Relaxed structures: AgCdGaTe3

In AgCdGaTe3, a fraction x of the Te atoms was replaced by Se. Every composition used one cell of 12 atoms with 6 of these sites, and the atoms and the lattice relaxed.

AgCdGaTe3 (Cc), relaxed in PBEsol (VASP):
{"group": "Cc", "cell": {"a": 7.763, "b": 13.307, "c": 7.767, "beta": 110.4}, "sites": [["Ag", "4a", 0.0998, 0.0879, 0.498], ["Cd", "4a", 0.0851, 0.4148, 0.4957], ["Ga", "4a", 0.1026, 0.2483, 0.9881], ["Te", "4a", 0.2049, 0.0846, 0.8704], ["Te", "4a", 0.2234, 0.4114, 0.8803], ["Te", "4a", 0.2299, 0.2485, 0.3607]]}

AgCdGaTe2Se (Cc), relaxed in PBEsol (VASP):
{"group": "Cc", "cell": {"a": 7.628, "b": 12.952, "c": 7.617, "beta": 110.64}, "sites": [["Ag", "4a", 0.0836, 0.0875, 0.4863], ["Cd", "4a", 0.0951, 0.4214, 0.5116], ["Ga", "4a", 0.1087, 0.2563, 0.9843], ["Se", "4a", 0.2187, 0.4127, 0.8833], ["Te", "4a", 0.2078, 0.0869, 0.8669], ["Te", "4a", 0.2317, 0.2513, 0.3609]]}

AgCdGaTe2Se (Cc), relaxed in r2SCAN (VASP):
{"group": "Cc", "cell": {"a": 7.712, "b": 13.061, "c": 7.694, "beta": 111.06}, "sites": [["Ag", "4a", 0.0841, 0.0867, 0.4842], ["Cd", "4a", 0.0956, 0.4208, 0.513], ["Ga", "4a", 0.1086, 0.2568, 0.9842], ["Se", "4a", 0.2154, 0.4124, 0.8847], ["Te", "4a", 0.2087, 0.0896, 0.8678], ["Te", "4a", 0.2333, 0.2519, 0.3594]]}

AgCdGaTeSe2 (Cc), relaxed in PBEsol (VASP):
{"group": "Cc", "cell": {"a": 7.438, "b": 12.775, "c": 7.423, "beta": 111.21}, "sites": [["Ag", "4a", 0.0901, 0.0985, 0.479], ["Cd", "4a", 0.1003, 0.4143, 0.5072], ["Ga", "4a", 0.1002, 0.2546, 0.993], ["Se", "4a", 0.2169, 0.4104, 0.8879], ["Se", "4a", 0.2349, 0.2548, 0.3579], ["Te", "4a", 0.2033, 0.0858, 0.8683]]}

AgCdGaTeSe2 (Cc), relaxed in r2SCAN (VASP):
{"group": "Cc", "cell": {"a": 7.518, "b": 12.882, "c": 7.492, "beta": 111.82}, "sites": [["Ag", "4a", 0.0897, 0.0968, 0.4754], ["Cd", "4a", 0.101, 0.4128, 0.5084], ["Ga", "4a", 0.1012, 0.2556, 0.9936], ["Se", "4a", 0.2128, 0.4107, 0.8897], ["Se", "4a", 0.2372, 0.255, 0.3572], ["Te", "4a", 0.204, 0.0892, 0.869]]}

Ag2Cd2Ga2TeSe5 (P1), relaxed in PBEsol (VASP):
12
Lattice="-4.3499 -2.0981 -5.4256 -6.9646 2.0786 0.0767 2.6279 4.1815 -5.4998" pbc="T T T"
Ag -1.773 2.075 -10.841
Ga -4.929 4.108 -8.842
Se -7.304 4.152 -8.578
Ag -8.118 2.142 -7.204
Cd -1.007 4.154 -7.226
Se -3.681 -0.092 -6.82
Se -3.641 4.21 -6.802
Cd -4.165 2.036 -5.419
Te -6.904 2.082 -4.774
Se 0.049 4.177 -4.735
Ga -0.577 2.156 -3.408
Se -2.955 2.137 -3.08

Ag2Cd2Ga2TeSe5 (P1), relaxed in r2SCAN (VASP):
12
Lattice="-4.3828 -2.1103 -5.4789 -7.0328 2.0816 0.0934 2.6681 4.1942 -5.5655" pbc="T T T"
Ag -1.76 2.056 -10.93
Ga -4.945 4.12 -8.927
Se -7.309 4.168 -8.636
Ag -8.214 2.138 -7.262
Cd -0.983 4.173 -7.301
Se -3.744 -0.095 -6.909
Se -3.642 4.206 -6.898
Cd -4.202 2.04 -5.48
Te -6.962 2.087 -4.801
Se 0.043 4.191 -4.768
Ga -0.586 2.163 -3.45
Se -2.963 2.136 -3.133

AgCdGaSe3 (Cc), relaxed in PBEsol (VASP):
{"group": "Cc", "cell": {"a": 7.295, "b": 12.428, "c": 7.302, "beta": 111.61}, "sites": [["Ag", "4a", 0.0778, 0.0891, 0.5039], ["Cd", "4a", 0.0945, 0.4131, 0.5034], ["Ga", "4a", 0.0764, 0.2492, 0.0129], ["Se", "4a", 0.4456, 0.2498, 0.1441], ["Se", "4a", 0.4612, 0.0896, 0.6164], ["Se", "4a", 0.4766, 0.4113, 0.6261]]}

AgCdGaSe3 (Cc), relaxed in r2SCAN (VASP):
{"group": "Cc", "cell": {"a": 7.362, "b": 12.536, "c": 7.368, "beta": 112.17}, "sites": [["Ag", "4a", 0.077, 0.0869, 0.5076], ["Cd", "4a", 0.0939, 0.4118, 0.5017], ["Ga", "4a", 0.0764, 0.2506, 0.0125], ["Se", "4a", 0.444, 0.2492, 0.1453], ["Se", "4a", 0.4648, 0.0891, 0.6142], ["Se", "4a", 0.4761, 0.4071, 0.6255]]}
